Relaxed structures from a DFT study of gaseous InHEt2; name: diethylhydridoindium

They can include metastable forms and fragments. An ion may have rearranged or come apart. Learned potentials proposed many of the starting structures.

The neutral form of InHEt2 (4 C, 11 H and 1 In atoms, singlet), relaxed in ωB97X-D3(BJ):
16
pbc="F F F"
In -0.972 0.571 0.103
H -2.26 1.689 -0.226
C 0.166 -1.666 1.937
C -1.053 -0.747 1.806
H 1.102 -1.09 2.035
H 0.1 -2.33 2.817
H 0.287 -2.312 1.052
H -1.983 -1.338 1.735
H -1.175 -0.126 2.711
C 0.661 1.47 -2.409
C 0.733 0.511 -1.216
H 0.568 2.519 -2.082
H 1.556 1.407 -3.053
H -0.214 1.26 -3.047
H 0.854 -0.532 -1.558
H 1.63 0.715 -0.605

The cation of InHEt2 (4 C, 11 H and 1 In atoms, charge +1, doublet), relaxed in ωB97X-D3(BJ):
16
pbc="F F F"
In -1.135 -0.794 -0.973
H -1.3 -1.151 -2.608
C -0.707 0.261 1.909
C -1.36 -0.874 1.119
H -1.122 1.245 1.643
H -0.885 0.115 2.985
H 0.384 0.295 1.765
H -0.961 -1.859 1.411
H -2.449 -0.916 1.287
C 1.806 0.09 -1.171
C 0.61 0.975 -1.259
H 1.852 -0.66 -1.978
H 2.71 0.722 -1.298
H 1.915 -0.398 -0.189
H 0.348 1.605 -0.4
H 0.294 1.344 -2.244

The anion of InHEt2 (4 C, 11 H and 1 In atoms, charge -1, doublet), relaxed in ωB97X-D3(BJ):
16
pbc="F F F"
In -0.354 -0.958 0.844
H 0.631 -2.365 1.392
C -0.382 2.164 1.332
C 0.234 0.897 1.933
H -1.485 2.128 1.371
H -0.115 2.269 0.265
H -0.07 3.102 1.836
H 1.339 0.959 1.893
H -0.033 0.809 3.001
C -0.041 -1.846 -2.198
C 0.052 -0.596 -1.32
H 0.198 -1.665 -3.268
H 0.646 -2.635 -1.843
H -1.055 -2.281 -2.164
H -0.636 0.184 -1.692
H 1.071 -0.163 -1.382
